Relaxed point defects in Cu2SiTe3 (Cc)

Each is one defect in a periodic cell, named by the atoms that it adds and removes. Nearby atoms may have rearranged, and its site needn't be the most stable one. Unless it was free, the lattice is the bulk crystal's, which may come from another functional.

One interstitial H atom (Cu16HSi8Te24, charge +1), loosely relaxed in HSE06:
49
Lattice="-5.9384 6.2975 6.878 -5.9384 -6.2975 6.878 8.5154 6.2975 6.8158" pbc="T T T"
Cu -1.188 3.136 3.417
Si -1.123 -1.014 3.536
Te -2.409 1.072 4.344
Te 1.219 3.272 4.281
Cu -2.304 -3.02 6.839
Cu 1.296 3.22 6.844
Cu -2.382 5.188 6.825
Cu 4.799 5.258 6.783
Si -2.273 1.086 6.956
Te 0.121 1.092 7.64
Te -3.523 3.108 7.722
Te 3.709 3.141 7.696
Te 7.252 5.256 7.727
Te -3.571 -0.997 7.783
Te 0.057 5.286 7.777
H -3.934 7.451 9.096
Cu 0.016 1.096 10.197
Cu 3.753 3.148 10.248
Cu 3.655 7.393 10.208
Cu -7.164 1.103 10.284
Cu -3.445 3.075 10.266
Si -3.42 -1.024 10.396
Si 0.178 5.235 10.395
Cu -3.514 7.396 10.845
Te -8.281 -1.026 11.135
Te -1.034 -1.044 11.098
Te 2.474 1.078 11.11
Te -4.654 5.18 11.092
Te 2.576 5.255 11.081
Te 2.559 9.511 11.122
Te -4.719 1.051 11.221
Te -8.283 3.228 11.154
Te -1.058 3.206 11.151
Te -1.007 7.385 11.246
Cu 2.489 5.278 13.639
Si 2.46 1.088 13.701
Cu -1.037 3.225 13.706
Cu -4.721 5.247 13.672
Cu 2.584 9.514 13.673
Si -4.608 1.095 13.834
Si -0.973 7.402 13.862
Te -9.501 1.095 14.306
Te -2.213 1.105 14.525
Te 1.422 7.407 14.546
Te -5.841 3.138 14.579
Te 1.381 3.164 14.552
Te -2.267 5.29 14.627
Cu -5.777 3.163 17.126
Si -2.164 5.252 17.24

One interstitial H atom (Cu16HSi8Te24, charge -1), loosely relaxed in HSE06:
49
Lattice="-5.9384 6.2975 6.878 -5.9384 -6.2975 6.878 8.5154 6.2975 6.8158" pbc="T T T"
Cu -1.213 3.005 3.402
Si -1.203 -0.967 3.515
Te 1.209 3.165 4.304
Te -2.401 0.997 4.449
Cu -2.305 -3.122 6.809
Cu 1.314 3.206 6.847
Cu 4.844 5.229 6.769
Cu -2.352 5.262 6.787
Si -5.874 -5.243 6.997
Te 0.208 1.075 7.724
Te 3.734 3.109 7.688
Te -3.57 3.217 7.708
Te 7.307 5.242 7.7
Te -3.577 -1.088 7.772
Te 0.073 5.268 7.756
Si -2.273 1.111 7.996
H -2.311 0.986 9.473
Cu 3.77 7.358 10.182
Cu -7.163 1.057 10.256
Cu 0.161 1.059 10.308
Cu 3.779 3.117 10.252
Cu -3.552 3.239 10.287
Cu -3.567 7.371 10.273
Cu 0.139 9.396 10.27
Si -3.481 -1.127 10.375
Si 0.167 5.2 10.384
Te 2.578 5.25 11.033
Te -8.246 -1.103 11.09
Te -1.062 -1.09 11.076
Te -8.259 3.196 11.129
Te -1.088 3.167 11.125
Te -4.752 5.292 11.147
Te 2.572 9.446 11.076
Te 2.576 1.042 11.208
Te -4.701 1.05 11.173
Te -1.096 7.324 11.185
Cu 2.499 5.215 13.598
Cu 2.555 9.464 13.634
Cu -1.017 3.188 13.687
Cu -4.722 5.213 13.714
Si -4.607 1.073 13.783
Si -0.987 7.362 13.803
Te -2.215 1.065 14.487
Te 1.41 3.105 14.527
Te 1.412 7.345 14.493
Te -9.412 1.072 14.579
Te -5.84 3.094 14.585
Te -2.254 5.256 14.631
Si -2.139 5.21 17.255

One interstitial H atom (Cu16HSi8Te24, atomic moments summing to 0.8 μB), loosely relaxed in HSE06:
49
Lattice="-5.9384 6.2975 6.878 -5.9384 -6.2975 6.878 8.5154 6.2975 6.8158" pbc="T T T"
Cu -1.205 3.009 3.396
Si -1.201 -0.971 3.529
Te 1.21 3.15 4.312
Te -2.404 1.015 4.417
Cu 4.853 5.23 6.764
Cu -2.356 5.258 6.782
Cu 1.31 3.198 6.856
Si -5.887 -5.24 6.996
Te 0.186 1.07 7.694
Te 3.735 3.123 7.684
Te -3.569 3.228 7.721
Te 7.304 5.242 7.709
Te -3.576 -1.092 7.788
Te 0.071 5.259 7.759
Si -2.288 1.113 7.979
H -2.311 1.02 9.478
Cu 3.773 3.118 10.248
Cu 3.762 7.359 10.182
Cu 0.156 1.045 10.283
Cu -7.162 1.059 10.255
Cu -3.538 3.242 10.304
Cu -3.565 7.375 10.258
Cu 0.147 9.389 10.271
Si -3.485 -1.134 10.393
Si 0.172 5.213 10.387
Te 2.582 5.246 11.038
Te -8.244 -1.102 11.092
Te -1.052 -1.1 11.076
Te -8.261 3.186 11.132
Te -1.068 3.158 11.114
Te -4.735 5.296 11.143
Te 2.578 9.443 11.087
Te 2.569 1.043 11.195
Te -4.703 1.051 11.187
Te -1.103 7.325 11.19
Cu 2.503 5.224 13.602
Cu 2.552 9.466 13.645
Cu -8.243 3.172 13.688
Cu -1.015 3.172 13.681
Cu -4.719 5.211 13.705
Si -4.608 1.071 13.805
Si -0.996 7.362 13.809
Te -2.206 1.058 14.494
Te 1.409 3.125 14.528
Te 1.406 7.348 14.495
Te -9.421 1.072 14.568
Te -5.839 3.108 14.586
Te -2.251 5.243 14.622
Si -2.138 5.21 17.253
